Relaxed crystal structures

K4CuO4 (P-1), relaxed in r2SCAN:
{"group": "P-1", "cell": {"a": 5.837, "b": 6.293, "c": 10.097, "alpha": 107.79, "beta": 93.26, "gamma": 66.17}, "sites": [["Cu", "2i", 0.7245, 0.0733, 0.2531], ["O", "2i", 0.8743, 0.2343, 0.3842], ["O", "2i", 0.629, -0.1209, 0.3223], ["O", "2i", 0.443, 0.2923, 0.2023], ["O", "2i", 0.9363, 0.8519, 0.1026], ["K", "2i", -0.0635, 0.4367, 0.1604], ["K", "2i", 0.2302, 0.7735, 0.3533], ["K", "2i", 0.3663, -0.1221, 0.0661], ["K", "2i", 0.2833, 0.2991, 0.4676]]}

Cs4CuO4 (P-1), relaxed in r2SCAN:
{"group": "P-1", "cell": {"a": 6.969, "b": 6.981, "c": 10.647, "alpha": 112.6, "beta": 92.66, "gamma": 68.75}, "sites": [["Cu", "2i", 0.7788, 0.0895, 0.2577], ["O", "2i", 0.9629, 0.2193, 0.3436], ["O", "2i", 0.7172, 0.959, 0.3638], ["O", "2i", 0.5493, 0.2942, 0.2291], ["O", "2i", 0.9271, 0.8501, 0.1015], ["Cs", "2i", 0.7983, 0.5111, 0.1376], ["Cs", "2i", 0.1825, 0.7582, 0.3573], ["Cs", "2i", 0.2881, 1.0026, 0.1017], ["Cs", "2i", 0.3086, 0.3071, 0.4851]]}

Cs3CuCoO5 (P-1), relaxed in r2SCAN:
{"group": "P-1", "cell": {"a": 6.238, "b": 6.54, "c": 11.011, "alpha": 80.85, "beta": 82.14, "gamma": 88.72}, "sites": [["Cu", "2i", 0.8921, 0.0745, 0.0997], ["Co", "2i", 0.7147, 0.2757, 0.2978], ["O", "2i", 0.1131, 0.8945, 0.0675], ["O", "2i", 0.907, 0.0655, 0.2643], ["O", "2i", 0.6853, 0.2647, 0.1333], ["O", "2i", 0.5293, 0.4701, 0.2993], ["O", "2i", 0.7588, 0.2389, 0.4485], ["Cs", "2i", 0.6426, 0.1054, 0.7301], ["Cs", "2i", 0.237, 0.4445, 0.1043], ["Cs", "2i", 0.2259, 0.2862, 0.5231]]}

Cs3CuCoO5 (P-1), relaxed in r2SCAN:
{"group": "P-1", "cell": {"a": 6.587, "b": 6.941, "c": 10.349, "alpha": 77.35, "beta": 77.34, "gamma": 76.43}, "sites": [["Cu", "2i", 0.9181, 0.0854, 0.111], ["Co", "2i", 0.7705, 0.2942, 0.3091], ["O", "2i", 0.1682, -0.0587, 1.0378], ["O", "2i", 0.0165, 0.1047, 0.2597], ["O", "2i", 0.6601, 0.2455, 0.1696], ["O", "2i", 0.8404, 0.5302, 0.2796], ["O", "2i", 0.6451, 0.2123, 0.4711], ["Cs", "2i", 0.5335, 0.1401, 0.77], ["Cs", "2i", 0.2344, 0.4534, 0.0985], ["Cs", "2i", 0.172, 0.2238, 0.5095]]}

Cs3CuCoO4 (P-1), relaxed in r2SCAN:
{"group": "P-1", "cell": {"a": 7.459, "b": 6.854, "c": 9.992, "alpha": 79.99, "beta": 68.7, "gamma": 62.97}, "sites": [["Cu", "2i", 0.121, 1.0926, -0.0152], ["Co", "2i", 0.6916, 0.2099, 0.2484], ["O", "2i", -0.0728, 0.2622, 0.1369], ["O", "2i", 0.6403, 0.029, 0.162], ["O", "2i", 0.4646, 0.4659, 0.2743], ["O", "2i", 0.7357, 0.0874, 0.4116], ["Cs", "2i", 0.2123, 0.9354, 0.3103], ["Cs", "2i", 0.2946, 0.4023, 0.055], ["Cs", "2i", 0.2902, 0.3466, 0.5963]]}

K3CuCoO4 (P-1), relaxed in r2SCAN:
{"group": "P-1", "cell": {"a": 6.756, "b": 6.4, "c": 9.408, "alpha": 77.57, "beta": 69.31, "gamma": 64}, "sites": [["Cu", "2i", 0.148, 0.0902, 0.9822], ["Co", "2i", 0.6875, 0.2206, 0.2546], ["O", "2i", 0.9458, 0.2779, 0.1324], ["O", "2i", 0.6009, 0.0544, 0.1652], ["O", "2i", 0.4498, 0.4926, 0.2878], ["O", "2i", 0.7499, 0.0611, 0.4222], ["K", "2i", 0.2085, 0.9448, 0.3127], ["K", "2i", 0.2787, 0.4333, 0.0715], ["K", "2i", 0.3224, 0.318, 0.5949]]}

Cs3CuNiO5 (C2/m), relaxed in r2SCAN:
{"group": "C2/m", "cell": {"a": 12.199, "b": 5.406, "c": 14.945, "beta": 107.79}, "sites": [["Cu", "4i", 0.0327, 0, 0.095], ["Ni", "4i", 0.1039, 0, 0.2873], ["O", "4i", 0.1012, 0, 0.002], ["O", "4i", 0.1667, 0, 0.1914], ["O", "4i", 0.9696, 0, 0.1902], ["O", "4i", 0.2372, 0, 0.3736], ["O", "4i", 0.0272, 0, 0.3677], ["Cs", "4i", 0.283, 0, 0.9064], ["Cs", "4i", 0.4195, 0, 0.2762], ["Cs", "4i", 0.8192, 0, 0.4371]]}

Cs3CuCoO5 (P1), relaxed in r2SCAN:
{"group": "P1", "cell": {"a": 7.077, "b": 5.537, "c": 12.374, "alpha": 89.01, "beta": 84.17, "gamma": 68.23}, "sites": [["O", "1a", 0.015, 0.243, 0.978], ["O", "1a", 0.0451, 0.7275, 0.0456], ["Co", "1a", 0.0698, 0.0226, 0.0917], ["Co", "1a", 0.0554, 0.5321, 0.9281], ["O", "1a", 0.3234, 0.9384, 0.1238], ["O", "1a", 0.3048, 0.4316, 0.8582], ["O", "1a", 0.8863, 0.153, 0.2013], ["O", "1a", 0.8685, 0.6893, 0.8422], ["Cs", "1a", 0.4169, 0.8825, 0.8589], ["Cs", "1a", 0.4847, 0.356, 0.0843], ["Cs", "1a", 0.793, 0.2164, 0.7714], ["Cs", "1a", 0.744, 0.7173, 0.2389], ["Cs", "1a", 0.1643, 0.0419, 0.3775], ["Cs", "1a", 0.1638, 0.5422, 0.6278], ["Cu", "1a", 0.6613, 0.7941, 0.5118], ["Cu", "1a", 0.6625, 0.2933, 0.5053], ["O", "1a", 0.4925, 0.1239, 0.4817], ["O", "1a", 0.4965, 0.6249, 0.4763], ["O", "1a", 0.8285, 0.9663, 0.5404], ["O", "1a", 0.8321, 0.4591, 0.5353]]}

Rb3CuCoO5 (P1), relaxed in r2SCAN:
{"group": "P1", "cell": {"a": 6.756, "b": 5.454, "c": 11.747, "alpha": 88.57, "beta": 83.6, "gamma": 67.72}, "sites": [["O", "1a", 0.014, 0.243, 0.977], ["O", "1a", 0.0448, 0.7253, 0.0587], ["Co", "1a", 0.0663, 0.0308, 0.1014], ["Co", "1a", 0.0645, 0.5364, 0.9307], ["O", "1a", 0.3324, 0.9481, 0.1347], ["O", "1a", 0.3317, 0.4339, 0.8623], ["O", "1a", 0.8671, 0.175, 0.2138], ["O", "1a", 0.8736, 0.7075, 0.8397], ["Rb", "1a", 0.4293, 0.8904, 0.8726], ["Rb", "1a", 0.478, 0.3723, 0.0988], ["Rb", "1a", 0.7918, 0.2342, 0.7761], ["Rb", "1a", 0.7309, 0.7324, 0.2443], ["Rb", "1a", 0.153, 0.0646, 0.3857], ["Rb", "1a", 0.1578, 0.5638, 0.632], ["Cu", "1a", 0.6521, 0.8163, 0.5175], ["Cu", "1a", 0.654, 0.3151, 0.5094], ["O", "1a", 0.4738, 0.1499, 0.4851], ["O", "1a", 0.4818, 0.6502, 0.4752], ["O", "1a", 0.8259, 0.9859, 0.5509], ["O", "1a", 0.8327, 0.4765, 0.542]]}

Cs3CuCoO5 (C2/m), relaxed in PBEsol:
{"group": "C2/m", "cell": {"a": 12.023, "b": 5.404, "c": 14.751, "beta": 107.54}, "sites": [["Cu", "4i", 0.0327, 0, 0.0964], ["Co", "4i", 0.1063, 0, 0.2948], ["O", "4i", 0.1028, 0, 0.002], ["O", "4i", 0.1669, 0, 0.1943], ["O", "4i", 0.9702, 0, 0.1936], ["O", "4i", 0.2414, 0, 0.3759], ["O", "4i", 0.0222, 0, 0.3692], ["Cs", "4i", 0.2837, 0, 0.9058], ["Cs", "4i", 0.4182, 0, 0.2748], ["Cs", "4i", 0.8211, 0, 0.4422]]}

Cs3CuCoO5 (C2/m), relaxed in PBEsol:
{"group": "C2/m", "cell": {"a": 14.833, "b": 5.639, "c": 11.008, "beta": 97.05}, "sites": [["Cu", "4i", 0.0649, 0, 0.0989], ["Co", "4i", 0.203, 0, 0.2943], ["O", "4i", 0.0589, 0, 0.9317], ["O", "4i", 0.1872, 0, 0.1264], ["O", "4i", 0.0778, 0, 0.2648], ["O", "4i", 0.3187, 0, 0.2985], ["O", "4i", 0.1925, 0, 0.4464], ["Cs", "4i", 0.3545, 0, 0.0345], ["Cs", "4i", 0.1132, 0, 0.6918], ["Cs", "4i", 0.6297, 0, 0.4364]]}

Cs3CuRhO5 (C2/m), relaxed in PBEsol:
{"group": "C2/m", "cell": {"a": 12.199, "b": 5.405, "c": 15.125, "beta": 107.25}, "sites": [["Cs", "4i", 0.0839, 0, 0.2272], ["Cs", "4i", 0.2173, 0, 0.593], ["Cs", "4i", 0.3226, 0, 0.9446], ["Cu", "4i", 0.4671, 0, 0.4061], ["Rh", "4i", 0.3913, 0, 0.2072], ["O", "4i", 0.2492, 0, 0.1207], ["O", "4i", 0.3309, 0, 0.3139], ["O", "4i", 0.3998, 0, 0.4989], ["O", "4i", 0.4669, 0, 0.6869], ["O", "4i", 0.4803, 0, 0.1288]]}

Cs3CuRhO5 (C2/m), relaxed in r2SCAN:
{"group": "C2/m", "cell": {"a": 12.376, "b": 5.454, "c": 15.217, "beta": 107.25}, "sites": [["Cs", "4i", 0.0861, 0, 0.2303], ["Cs", "4i", 0.2164, 0, 0.5919], ["Cs", "4i", 0.323, 0, 0.9435], ["Cu", "4i", 0.4674, 0, 0.4068], ["Rh", "4i", 0.3929, 0, 0.2089], ["O", "4i", 0.2526, 0, 0.1232], ["O", "4i", 0.3328, 0, 0.3155], ["O", "4i", 0.4013, 0, 0.4991], ["O", "4i", 0.4672, 0, 0.6853], ["O", "4i", 0.4797, 0, 0.1301]]}

Sr2CuIrO6 (I4/m), relaxed in PBEsol:
{"group": "I4/m", "cell": {"a": 5.315, "c": 8.559}, "sites": [["Sr", "4d", 0, 0.5, 0.25], ["Ir", "2a", 0, 0, 0], ["Cu", "2b", 0, 0, 0.5], ["O", "4e", 0, 0, 0.2278], ["O", "8h", 0.3102, 0.1876, 0]]}
